Relaxed structures from a DFT study of an adatom of Pd on free-standing monolayer InSe

They can include metastable forms and reference structures, such as a clean host or a free molecule. Learned potentials proposed many of the starting structures, and made any amorphous part.

A slab (In72PdSe72, charge +2), relaxed in r2SCAN+rVV10:
145
Lattice="24.0428 0 0 -12.0214 20.8217 0 0 0 21" pbc="T T F"
Se 4.013 2.296 7.734
Se 8.013 2.302 7.74
Se 12.023 2.305 7.735
Se 16.016 2.3 7.724
Se -2.01 5.784 7.747
Se 1.988 5.803 7.744
Se 14.034 5.783 7.741
Se 18.034 5.802 7.719
Se 4.002 9.266 7.742
Se 16.025 9.259 7.716
Se 6.003 12.729 7.741
Se 14.024 12.725 7.725
Se 12.039 16.191 7.739
Se -6.017 19.671 7.744
Se -2.003 19.674 7.739
Se 2.007 19.67 7.749
Se 6.005 19.67 7.745
Se -0.032 2.305 7.773
Se 20.053 2.303 7.791
Se 5.993 5.786 7.775
Se 10.016 5.782 7.788
Se -4.012 9.247 7.765
Se 0.006 9.249 7.769
Se 8.002 9.272 7.763
Se 12.024 9.269 7.752
Se -6.022 12.721 7.774
Se -1.997 12.72 7.82
Se 2.015 12.723 7.762
Se 10.011 12.737 7.752
Se -8.021 16.201 7.76
Se -4.009 16.206 7.801
Se 0.01 16.204 7.791
Se 4.011 16.199 7.765
Se 7.991 16.196 7.751
Se -10.03 19.672 7.757
Se 10.01 19.696 7.775
In 12.024 -0.002 9.024
In 16.028 0.001 9.03
In 10.02 3.442 9.011
In 2.002 3.47 8.956
In 6.011 3.454 9.009
In 14.024 3.465 9.005
In 18.012 3.483 8.96
In -0.019 6.935 9.039
In 20.029 6.928 9.03
In 3.984 6.962 9.021
In 8.002 6.957 9.012
In 12.043 6.952 9.005
In 16.035 6.956 9.007
In -2.005 10.379 9.039
In 2.009 10.412 9.038
In 5.991 10.429 9.031
In 10.019 10.424 9.015
In 14.042 10.421 9.014
In 18.013 10.392 9.024
In -4.027 13.88 9.031
In 0.031 13.885 9.038
In 4.017 13.886 9.038
In 8 13.881 9.023
In 12.031 13.875 9.012
In 16.005 13.884 9.024
In 10.019 17.35 8.955
In -10.02 17.361 9.032
In -6.032 17.372 9.033
In -1.995 17.381 9.033
In 2.025 17.372 9.04
In 6.003 17.369 9.039
In -8.018 20.813 9.03
In -4.009 20.813 9.024
In 0.005 -0.002 9.052
In -2.008 3.498 9.054
In 7.984 20.809 9.052
In 2.073 3.492 11.73
In 17.961 3.512 11.732
In 10.035 17.275 11.73
In 12.023 -0.001 11.809
In 16.021 0.009 11.818
In 10.023 3.445 11.801
In 6.029 3.457 11.798
In 14.012 3.47 11.793
In -1.966 3.567 11.843
In -0.01 6.937 11.829
In 20.02 6.931 11.82
In 3.993 6.965 11.811
In 8.006 6.959 11.804
In 12.041 6.954 11.796
In 16.026 6.963 11.794
In -2.004 10.376 11.827
In 2.012 10.412 11.824
In 5.994 10.426 11.817
In 10.019 10.42 11.804
In 14.041 10.418 11.801
In 18.012 10.393 11.811
In -4.025 13.879 11.825
In 0.033 13.884 11.83
In 4.019 13.883 11.824
In 8.001 13.87 11.813
In 12.037 13.858 11.801
In 16.006 13.88 11.812
In -10.017 17.352 11.821
In -6.031 17.372 11.821
In -1.992 17.381 11.823
In 2.028 17.373 11.826
In 6.005 17.361 11.828
In 7.948 20.741 11.841
In -11.977 20.795 11.839
In -8.009 20.815 11.82
In -4.005 20.814 11.81
Se 6.003 5.783 13.044
Se 10.02 5.783 13.023
Se -1.999 12.719 13.043
Pd 21.916 1.227 13.098
Se 4.015 2.32 13.067
Se 8.019 2.309 13.081
Se 12.023 2.314 13.083
Se 16.015 2.331 13.073
Se 2.001 5.762 13.071
Se 14.028 5.786 13.059
Se 18.007 5.785 13.079
Se -4.023 9.247 13.088
Se 0.01 9.249 13.099
Se 4.008 9.257 13.11
Se 8.011 9.266 13.067
Se 12.025 9.263 13.061
Se 16.018 9.253 13.104
Se -6.027 12.716 13.07
Se 2.019 12.721 13.104
Se 6.012 12.727 13.112
Se 10.018 12.729 13.072
Se 14.023 12.716 13.101
Se -8.018 16.19 13.09
Se -4.008 16.206 13.055
Se 0.01 16.206 13.072
Se 4.015 16.195 13.103
Se 8.031 16.206 13.064
Se 12.02 16.177 13.066
Se -9.999 19.655 13.127
Se -6.007 19.675 13.103
Se -2.001 19.682 13.103
Se 2.002 19.681 13.102
Se 0.146 2.361 13.206
Se -2.019 5.82 13.155
Se 10.051 19.513 13.203
Se 5.972 19.662 13.154
Se 19.821 2.433 13.284

A slab (In72PdSe72, charge +2), relaxed in r2SCAN+rVV10:
145
Lattice="24.0428 0 0 -12.0214 20.8217 0 0 0 21" pbc="T T F"
Se 9.924 19.614 7.529
Se 8.058 2.315 7.631
Se 12.047 2.313 7.649
Se 16.025 2.304 7.636
Se 20.03 2.289 7.592
Se 0.01 2.363 7.599
Se 6.024 5.828 7.637
Se 18.041 5.806 7.646
Se -2.005 5.851 7.596
Se -7.983 16.19 7.646
Se 7.963 16.155 7.625
Se 11.988 16.174 7.611
Se 5.97 19.642 7.633
Se -9.969 19.717 7.561
Se 4.036 2.348 7.687
Se 2.004 5.766 7.708
Se 10.036 5.797 7.653
Se 14.039 5.792 7.653
Se 3.994 9.236 7.682
Se -4.013 9.281 7.67
Se -0.003 9.259 7.673
Se 8.02 9.273 7.655
Se 12.032 9.265 7.659
Se 16.036 9.267 7.668
Se -6.016 12.741 7.679
Se -2.014 12.731 7.676
Se 1.984 12.713 7.669
Se 5.984 12.7 7.657
Se 10.014 12.726 7.653
Se 14.03 12.729 7.666
Se -4.01 16.203 7.668
Se -0.019 16.191 7.67
Se 3.972 16.174 7.653
Se -6.009 19.686 7.67
Se -2.014 19.669 7.674
Se 1.981 19.654 7.653
In 11.958 20.802 8.641
In -10.028 17.386 8.724
In -2.036 3.53 8.789
In 4.037 0.034 8.929
In 8.029 0.027 8.949
In 12.017 0.008 8.939
In 2.011 3.458 8.946
In 6.096 3.524 8.893
In 10.056 3.483 8.923
In 14.035 3.481 8.929
In 18.032 3.473 8.852
In 12.037 6.95 8.934
In -4.008 6.97 8.926
In -0.008 6.958 8.94
In 8.04 6.963 8.928
In 16.028 6.952 8.936
In 6.006 10.395 8.946
In 10.025 10.409 8.936
In 14.028 10.407 8.945
In 7.986 13.845 8.923
In 3.987 13.865 8.941
In 12.015 13.857 8.924
In 16.025 13.875 8.948
In 1.982 17.346 8.942
In 5.969 17.326 8.916
In 9.96 17.319 8.852
In -5.989 17.37 8.938
In 3.974 20.814 8.919
In 7.966 20.803 8.875
In 4.028 6.936 8.964
In -6.015 10.426 8.954
In -2.004 10.424 8.953
In 2.001 10.412 8.957
In -4.006 13.892 8.954
In -0.007 13.882 8.953
In -2.005 17.357 8.953
In 11.739 20.587 11.395
In 13.988 17.065 11.511
In 18.021 3.51 11.64
In 21.914 3.609 11.574
In 9.938 17.233 11.64
In 8.016 0.033 11.741
In 12.012 0.008 11.726
In 4.071 0.155 11.715
In 2.162 3.426 11.739
In 10.1 3.488 11.711
In 14.064 3.482 11.717
In 6.216 3.579 11.665
In 0 6.937 11.725
In -4.01 6.974 11.718
In 8.062 6.984 11.716
In 12.049 6.952 11.721
In 16.035 6.951 11.724
In -6.016 10.429 11.741
In -2 10.419 11.74
In 1.998 10.4 11.742
In 6.001 10.383 11.734
In 10.032 10.413 11.723
In 14.032 10.405 11.734
In 7.974 13.827 11.708
In 12.011 13.838 11.717
In -4.008 13.899 11.74
In -0.009 13.881 11.74
In 3.981 13.857 11.728
In 16.022 13.872 11.741
In 1.979 17.346 11.73
In 5.959 17.309 11.702
In -6.011 17.386 11.72
In -2.016 17.36 11.739
In 3.968 20.812 11.705
In 7.904 20.752 11.665
In 4.026 6.913 11.755
Pd 22.489 1.496 12.991
Se 20.038 2.232 13.028
Se 8.104 2.342 13.008
Se 12.081 2.32 13.005
Se 16.098 2.314 12.973
Se 4.246 2.435 12.979
Se 1.978 5.714 13.012
Se -2.007 5.768 13.015
Se 6.071 5.828 13.016
Se 10.048 5.797 12.992
Se 14.049 5.787 13.004
Se 18.056 5.767 12.985
Se -0.006 9.229 13.017
Se 3.994 9.224 13.019
Se -4.01 9.263 13.016
Se 8.034 9.279 13.013
Se 12.031 9.262 13.009
Se 16.037 9.256 13.016
Se -2.017 12.729 13.02
Se 1.986 12.709 13.019
Se 5.986 12.698 13.008
Se 10.012 12.739 13.003
Se 14.017 12.735 13.016
Se -6.023 12.754 13.024
Se -4.041 16.219 13.016
Se -0.02 16.197 13.016
Se 3.979 16.173 13.004
Se 7.975 16.151 12.98
Se 12.01 16.238 12.964
Se -8.079 16.273 12.986
Se 9.905 19.55 12.991
Se 5.955 19.623 12.989
Se -6.062 19.695 13.009
Se -2.021 19.677 13.01
Se 1.986 19.665 13.004
Se -10.244 20.391 13.107
Se 0.744 1.784 13.471

A slab (In72PdSe72, charge +2), relaxed in r2SCAN+rVV10:
145
Lattice="24.0428 0 0 -12.0214 20.8217 0 0 0 21" pbc="T T F"
Se -0.001 2.437 7.055
Se 12.02 16.111 7.12
Se 9.98 19.619 7.143
Se -2.01 5.83 7.237
Se 2.01 5.83 7.238
Se 10.006 12.688 7.239
Se 14.036 12.689 7.239
Se -7.975 16.154 7.213
Se 7.975 16.154 7.214
Se -9.985 19.62 7.152
Se 8.025 2.311 7.301
Se 12.021 2.304 7.302
Se 16.018 2.311 7.3
Se 20.032 2.313 7.347
Se 6.011 5.785 7.268
Se 10.017 5.774 7.284
Se 14.025 5.774 7.284
Se 18.032 5.785 7.268
Se 8.006 9.239 7.265
Se 12.021 9.233 7.26
Se 16.036 9.239 7.265
Se -4.006 9.262 7.266
Se 0 9.283 7.252
Se 4.006 9.261 7.267
Se -5.995 12.712 7.259
Se -1.999 12.733 7.27
Se 1.999 12.732 7.27
Se 5.995 12.712 7.259
Se -3.987 16.19 7.273
Se 0 16.203 7.295
Se 3.987 16.19 7.273
Se -1.998 19.663 7.303
Se 1.997 19.663 7.303
Se 4.01 2.312 7.353
Se -5.999 19.661 7.382
Se 5.998 19.661 7.375
In -0.006 0.082 8.178
In 10.034 17.273 8.382
In 14.007 17.269 8.381
In -1.958 3.527 8.482
In 1.954 3.528 8.483
In -4.016 6.96 8.544
In 0 6.981 8.521
In 4.016 6.96 8.544
In -2.004 10.421 8.544
In 2.004 10.421 8.545
In 6.011 10.404 8.546
In 10.017 10.38 8.535
In 14.026 10.38 8.535
In 18.031 10.404 8.546
In 8.008 13.841 8.519
In 12.021 13.826 8.492
In 16.034 13.841 8.519
In -4.001 13.869 8.55
In 4.001 13.87 8.55
In -5.998 17.286 8.549
In 5.997 17.289 8.547
In -8.068 20.787 8.508
In 8.066 20.788 8.503
In 8.063 0.019 8.596
In 12.022 0.001 8.589
In 15.982 0.018 8.593
In 6.051 3.504 8.568
In 10.032 3.479 8.577
In 14.011 3.479 8.576
In 17.993 3.503 8.566
In 8.018 6.939 8.555
In 12.021 6.934 8.557
In 16.024 6.939 8.555
In 0 13.88 8.559
In -1.999 17.346 8.578
In 1.999 17.346 8.578
In -0.011 0.224 10.922
In 10.045 17.196 11.163
In 13.998 17.19 11.161
In 4.051 0.051 11.349
In 19.991 0.052 11.342
In -1.976 3.536 11.272
In 1.972 3.536 11.273
In 17.981 3.522 11.349
In 8.021 6.948 11.344
In 12.021 6.94 11.345
In 16.022 6.948 11.343
In -4.016 6.962 11.33
In 0 6.981 11.309
In 4.016 6.962 11.331
In -2.004 10.423 11.331
In 2.005 10.423 11.331
In 6.014 10.409 11.333
In 10.018 10.383 11.322
In 14.025 10.383 11.322
In 18.029 10.409 11.333
In 8.013 13.845 11.307
In 12.021 13.806 11.287
In 16.029 13.844 11.308
In -4.005 13.875 11.337
In 0 13.88 11.345
In 4.006 13.875 11.337
In -6.01 17.307 11.331
In 6.011 17.31 11.329
In 8.064 0.023 11.381
In 12.022 0.001 11.379
In 15.982 0.023 11.379
In 6.063 3.524 11.351
In 10.034 3.484 11.365
In 14.009 3.484 11.365
In -2.003 17.346 11.365
In 2.004 17.346 11.365
Se -10.236 19.621 12.295
Se 10.23 19.62 12.314
Se -0.002 2.278 12.533
Se 3.979 2.354 12.542
Se 20.063 2.353 12.543
Se 12.021 16.163 12.549
Se 8.016 2.328 12.649
Se 16.027 2.328 12.647
Se -1.994 5.799 12.59
Se 1.993 5.798 12.591
Se 6.006 5.808 12.636
Se 10.017 5.793 12.632
Se 14.026 5.793 12.632
Se 18.037 5.807 12.634
Se -4.006 9.263 12.611
Se 0 9.267 12.61
Se 4.005 9.263 12.612
Se 8.014 9.257 12.617
Se 12.021 9.253 12.615
Se 16.029 9.257 12.617
Se -6.019 12.728 12.609
Se -2.007 12.728 12.62
Se 2.007 12.728 12.62
Se 6.019 12.729 12.609
Se 10.019 12.708 12.588
Se 14.023 12.708 12.588
Se -8.066 16.196 12.562
Se -4.021 16.189 12.631
Se 0 16.19 12.635
Se 4.022 16.19 12.629
Se 8.066 16.197 12.56
Se -6.029 19.654 12.577
Se 6.032 19.655 12.577
Se 12.022 2.314 12.652
Se -1.999 19.655 12.663
Se 2.002 19.655 12.662
Pd 12.028 19.431 13.945

A slab (In72PdSe72, charge +2, net moment 2 μB), relaxed in r2SCAN+rVV10:
145
Lattice="24.0428 0 0 -12.0214 20.8217 0 0 0 21" pbc="T T F"
Se 16.016 2.302 7.648
Se 7.998 16.191 7.648
Se -0.008 2.309 7.689
Se 4.016 2.307 7.659
Se 8.019 2.309 7.652
Se 12.027 2.31 7.653
Se 20.047 2.303 7.667
Se -2.001 5.795 7.662
Se 2.002 5.795 7.66
Se 6.009 5.783 7.671
Se 10.029 5.777 7.704
Se 14.043 5.781 7.678
Se 18.041 5.8 7.664
Se -4.01 9.247 7.687
Se 0.003 9.247 7.675
Se 4.003 9.26 7.654
Se 8.014 9.267 7.709
Se 12.038 9.263 7.704
Se 16.034 9.254 7.67
Se -6.023 12.717 7.695
Se -2.005 12.713 7.722
Se 2.01 12.717 7.672
Se 6.009 12.732 7.656
Se 10.024 12.742 7.681
Se 14.028 12.729 7.67
Se -8.023 16.196 7.687
Se -4.018 16.198 7.725
Se 0.002 16.195 7.713
Se 4.007 16.192 7.664
Se 12.04 16.196 7.664
Se -10.007 19.662 7.662
Se -6.015 19.671 7.677
Se -2.007 19.675 7.676
Se 2.001 19.666 7.665
Se 6.003 19.66 7.66
Se 10.014 19.681 7.668
In 8.01 0.01 8.949
In 12.025 0.007 8.944
In 10.023 3.441 8.941
In -2.008 3.492 8.919
In 2.02 3.48 8.902
In 6.024 3.463 8.934
In 14.022 3.461 8.941
In 18.022 3.469 8.877
In 8.01 6.935 8.936
In 12.045 6.937 8.945
In 4.008 6.955 8.934
In 2.006 10.405 8.949
In 5.986 10.431 8.941
In 10.03 10.432 8.945
In 4.01 13.882 8.944
In 8.004 13.885 8.941
In 6.004 17.348 8.941
In 10.012 17.343 8.878
In 2.024 17.363 8.949
In -12.005 20.808 8.92
In 4.001 20.819 8.941
In 7.994 20.811 8.932
In 4.007 0.004 8.951
In -4 6.937 8.96
In 0.002 6.94 8.951
In 16.038 6.948 8.953
In -2 10.382 8.961
In 14.053 10.426 8.959
In 18.028 10.399 8.962
In -4.024 13.869 8.958
In 0.02 13.869 8.952
In 12.035 13.887 8.953
In 16.017 13.883 8.962
In -10.018 17.36 8.96
In -6.035 17.369 8.961
In -2.002 17.374 8.952
In 4.011 0.013 11.739
In 8.008 0.011 11.736
In 12.019 0.006 11.73
In 10.027 3.443 11.728
In 2.073 3.51 11.678
In 6.042 3.47 11.72
In 14.015 3.462 11.729
In 17.953 3.498 11.657
In 21.94 3.573 11.707
In 0.012 6.939 11.739
In 8.016 6.939 11.729
In 12.046 6.939 11.736
In 16.037 6.948 11.741
In 4.022 6.966 11.72
In -2 10.379 11.747
In 2.006 10.403 11.735
In 5.99 10.433 11.728
In 10.031 10.433 11.736
In 14.052 10.426 11.746
In 18.028 10.399 11.748
In 0.019 13.868 11.743
In 4.007 13.877 11.73
In 8.001 13.879 11.729
In 12.033 13.887 11.741
In 16.017 13.883 11.748
In 5.994 17.335 11.728
In 10.002 17.271 11.658
In -6.037 17.371 11.747
In -2.004 17.373 11.744
In 2.022 17.362 11.736
In 12.061 20.688 11.708
In 3.985 20.817 11.728
In 7.919 20.768 11.712
In -4.005 6.942 11.75
In -4.024 13.869 11.751
In -10.016 17.353 11.751
Pd 22.311 1.315 13.046
Se 4.032 2.33 13
Se 8.023 2.317 13.021
Se 12.027 2.31 13.021
Se 16.031 2.312 13.003
Se 2.029 5.796 12.999
Se 6.015 5.786 12.987
Se 10.028 5.777 12.969
Se 14.039 5.775 13.005
Se 18.042 5.755 13.01
Se -4.01 9.245 13.029
Se 0.009 9.242 13.023
Se 16.033 9.246 13.037
Se 4.012 9.26 13.019
Se 8.013 9.265 12.963
Se 12.033 9.26 12.987
Se -6.023 12.717 13.018
Se -2.002 12.713 12.983
Se 2.013 12.713 13.015
Se 6.009 12.732 13.019
Se 10.017 12.742 13.003
Se 14.021 12.732 13.037
Se -8.024 16.196 13.029
Se -4.016 16.201 12.98
Se 0.004 16.196 12.98
Se 4.004 16.182 13.016
Se 8.014 16.199 13.003
Se 12.001 16.219 13.011
Se 5.961 19.637 13.031
Se -6.016 19.68 13.021
Se -2.009 19.68 13.011
Se 1.992 19.669 13.014
Se 19.92 2.275 13.084
Se -1.991 5.794 13.06
Se 9.927 19.585 13.083
Se -10.003 19.671 13.06
Se 0.283 2.476 13.352

A slab (In72PdSe72), relaxed in r2SCAN+rVV10:
145
Lattice="24.0428 0 0 -12.0214 20.8217 0 0 0 21" pbc="T T F"
Se 8.016 2.308 7.742
Se 12.021 2.308 7.742
Se 6.008 5.782 7.739
Se 10.019 5.781 7.733
Se 14.029 5.782 7.739
Se 4.004 9.258 7.742
Se 8.013 9.255 7.733
Se 12.024 9.255 7.733
Se 16.033 9.258 7.743
Se 6.006 12.726 7.742
Se 10.019 12.729 7.738
Se 14.031 12.726 7.742
Se 4.015 2.298 7.755
Se 16.023 2.299 7.755
Se -2.003 5.773 7.787
Se 1.994 5.798 7.754
Se 18.043 5.796 7.755
Se -4.003 9.249 7.772
Se -0.003 9.248 7.774
Se -6.007 12.726 7.758
Se -2.003 12.723 7.764
Se 2.001 12.726 7.758
Se -8.016 16.2 7.773
Se -4.007 16.195 7.764
Se 0.002 16.195 7.764
Se 4.011 16.201 7.772
Se 7.999 16.196 7.754
Se 12.039 16.197 7.755
Se -10.026 19.67 7.783
Se -6.017 19.665 7.774
Se -2.003 19.661 7.758
Se 2.011 19.665 7.771
Se 6.022 19.671 7.789
Se -0.031 2.295 7.856
Se 20.066 2.297 7.852
Se 10.019 19.701 7.855
In 8.017 0.002 9.032
In 12.021 0.002 9.031
In 2.019 3.479 9.005
In 6.019 3.471 9.021
In 10.019 3.47 9.014
In 14.019 3.471 9.02
In 18.019 3.478 9.009
In 4.012 6.947 9.02
In 8.016 6.941 9.007
In 12.022 6.941 9.007
In 16.026 6.946 9.02
In -6.012 10.411 9.032
In -2.003 10.413 9.045
In 2.007 10.412 9.032
In 6.011 10.411 9.014
In 10.019 10.41 9.007
In 14.025 10.411 9.014
In -8.014 13.878 9.032
In -4.006 13.881 9.039
In 0 13.881 9.039
In 4.008 13.879 9.031
In 8.012 13.875 9.019
In 12.025 13.875 9.02
In 10.018 17.335 9.007
In -6.008 17.35 9.045
In -2.003 17.351 9.039
In 2.003 17.351 9.045
In -2.006 3.5 9.141
In -4.001 6.94 9.057
In -0.005 6.939 9.059
In -10.015 17.358 9.056
In 6.01 17.356 9.058
In -11.992 20.804 9.142
In -8.019 20.817 9.057
In 4.011 20.818 9.057
In 7.989 20.809 9.143
In 4.015 0.002 11.847
In 8.022 0.003 11.816
In 12.016 0.002 11.816
In 16.02 0.002 11.846
In 2.06 3.503 11.774
In 6.032 3.474 11.805
In 10.019 3.473 11.799
In 14.005 3.474 11.804
In 17.976 3.504 11.779
In -4.012 6.948 11.846
In 0.007 6.945 11.848
In 8.019 6.943 11.792
In 12.018 6.943 11.792
In 4.021 6.957 11.805
In 16.016 6.956 11.804
In -6.015 10.415 11.816
In -2.003 10.415 11.83
In 2.01 10.415 11.816
In 6.014 10.41 11.799
In 10.019 10.406 11.792
In 14.023 10.409 11.799
In -4.006 13.881 11.824
In 0 13.882 11.824
In 4.006 13.875 11.816
In 8.008 13.862 11.804
In 12.029 13.862 11.804
In 16.03 13.874 11.816
In -10.014 17.343 11.845
In -6.006 17.349 11.829
In 2.001 17.35 11.829
In 6.01 17.343 11.847
In 10.018 17.286 11.776
In -2.003 17.351 11.824
In -2.004 3.553 11.931
In -11.945 20.777 11.933
In 7.945 20.784 11.933
Pd 22.054 1.155 13.047
Se 4.036 2.33 13.09
Se 8.027 2.318 13.087
Se 12.011 2.317 13.087
Se 16 2.33 13.091
Se 2.034 5.799 13.091
Se 6.022 5.79 13.074
Se 10.019 5.787 13.071
Se 14.015 5.79 13.074
Se 18.005 5.801 13.091
Se -4.015 9.27 13.103
Se 0.009 9.269 13.102
Se 4.017 9.262 13.087
Se 8.018 9.253 13.07
Se 12.019 9.252 13.071
Se 16.02 9.262 13.087
Se -6.011 12.724 13.096
Se -2.003 12.729 13.102
Se 2.004 12.724 13.096
Se 6.009 12.713 13.087
Se 10.018 12.712 13.074
Se 14.027 12.712 13.087
Se -8.004 16.18 13.102
Se -4.003 16.193 13.102
Se -0.003 16.193 13.102
Se 3.999 16.18 13.102
Se 8.016 16.161 13.091
Se 12.023 16.162 13.09
Se -5.993 19.665 13.102
Se -2.003 19.665 13.096
Se 1.986 19.664 13.103
Se -2.005 5.852 13.181
Se -9.957 19.629 13.184
Se 5.952 19.632 13.179
Se 0.185 2.427 13.267
Se 19.854 2.416 13.264
Se 10.009 19.451 13.266

A slab (In72PdSe72), relaxed in r2SCAN+rVV10:
145
Lattice="24.0428 0 0 -12.0214 20.8217 0 0 0 21" pbc="T T F"
Se 8.007 2.318 7.74
Se 12.018 2.317 7.735
Se 16.028 2.317 7.741
Se 6.003 5.794 7.744
Se 10.012 5.791 7.734
Se 14.023 5.791 7.735
Se 18.032 5.794 7.744
Se 8.005 9.262 7.744
Se 12.017 9.265 7.74
Se 16.03 9.262 7.744
Se -2.006 19.665 7.744
Se 1.998 19.666 7.744
Se -0.005 2.31 7.787
Se 3.993 2.333 7.756
Se 20.041 2.334 7.756
Se -2.004 5.784 7.775
Se 1.996 5.785 7.774
Se -4.008 9.262 7.76
Se -0.004 9.26 7.765
Se 4 9.262 7.759
Se -6.018 12.737 7.776
Se -2.009 12.731 7.765
Se 2 12.731 7.765
Se 6.01 12.736 7.775
Se 9.997 12.733 7.757
Se 14.038 12.733 7.757
Se -8.027 16.206 7.79
Se -4.018 16.201 7.776
Se -0.004 16.198 7.76
Se 4.01 16.201 7.776
Se 8.018 16.206 7.787
Se -6.009 19.655 7.757
Se 6 19.656 7.757
Se 12.017 16.235 7.853
Se -10.052 19.654 7.853
Se 10.044 19.654 7.855
In 4.017 0.015 9.008
In 8.017 0.007 9.021
In 12.017 0.006 9.016
In 16.017 0.006 9.022
In 20.017 0.015 9.008
In 6.011 3.482 9.021
In 10.014 3.477 9.009
In 14.02 3.477 9.009
In 18.024 3.482 9.022
In -0.004 6.95 9.047
In 4.006 6.948 9.033
In 8.011 6.947 9.016
In 12.017 6.946 9.009
In 16.024 6.947 9.016
In 20.029 6.948 9.033
In -2.007 10.418 9.04
In 1.999 10.418 9.04
In 6.007 10.414 9.033
In 10.011 10.411 9.022
In 14.024 10.411 9.022
In 18.027 10.415 9.034
In -4.009 13.886 9.048
In -0.004 13.887 9.04
In 4.001 13.886 9.047
In 12.017 13.871 9.009
In -2.006 17.36 9.034
In 1.997 17.36 9.034
In -0.003 0.038 9.14
In -2.003 3.475 9.06
In 1.994 3.476 9.059
In -8.017 13.892 9.062
In 8.008 13.893 9.06
In -9.996 17.343 9.14
In 9.987 17.341 9.14
In -6.018 17.354 9.062
In 6.011 17.353 9.061
In 4.06 0.041 11.778
In 8.031 0.01 11.806
In 12.017 0.009 11.801
In 16.004 0.009 11.807
In 19.975 0.04 11.778
In 2.005 3.483 11.849
In 6.021 3.493 11.805
In 10.018 3.479 11.793
In 14.017 3.479 11.794
In 18.015 3.493 11.806
In 22.03 3.482 11.849
In 8.013 6.945 11.8
In 12.018 6.942 11.794
In 16.022 6.946 11.801
In -0.003 6.952 11.831
In 4.009 6.951 11.818
In 20.026 6.951 11.818
In -2.007 10.418 11.825
In 1.999 10.418 11.825
In 6.006 10.41 11.818
In 10.007 10.397 11.806
In 14.028 10.397 11.806
In 18.029 10.41 11.819
In 12.016 13.821 11.779
In -4.007 13.885 11.832
In -0.004 13.887 11.825
In 3.999 13.885 11.831
In 8.007 13.879 11.849
In -2.001 17.36 11.819
In 1.993 17.36 11.818
In -0.005 0.09 11.93
In -8.016 13.88 11.851
In -9.949 17.316 11.931
In 9.942 17.317 11.93
In -6.008 17.359 11.851
In 6 17.359 11.85
Pd 12.018 18.517 13.045
Se 4.032 2.338 13.092
Se 8.021 2.326 13.076
Se 12.018 2.323 13.073
Se 16.014 2.326 13.076
Se 20.003 2.336 13.093
Se -2.015 5.805 13.103
Se 2.008 5.806 13.104
Se 6.016 5.798 13.089
Se 10.017 5.788 13.073
Se 14.018 5.788 13.073
Se 18.019 5.798 13.089
Se 8.008 9.248 13.089
Se 12.018 9.248 13.076
Se 16.027 9.248 13.089
Se -4.011 9.26 13.098
Se -0.004 9.265 13.104
Se 4.003 9.26 13.097
Se -6.005 12.716 13.105
Se -2.004 12.728 13.104
Se 1.996 12.729 13.104
Se 5.997 12.716 13.104
Se 10.013 12.697 13.092
Se 14.02 12.697 13.093
Se -3.994 16.2 13.105
Se -0.004 16.201 13.098
Se 3.986 16.2 13.104
Se -5.987 19.689 13.092
Se -1.996 19.676 13.089
Se 1.988 19.675 13.089
Se 5.979 19.688 13.093
Se -0.004 2.387 13.182
Se -7.961 16.167 13.185
Se 7.953 16.167 13.183
Se 12.017 15.988 13.265
Se -9.836 19.778 13.266
Se 9.827 19.776 13.266
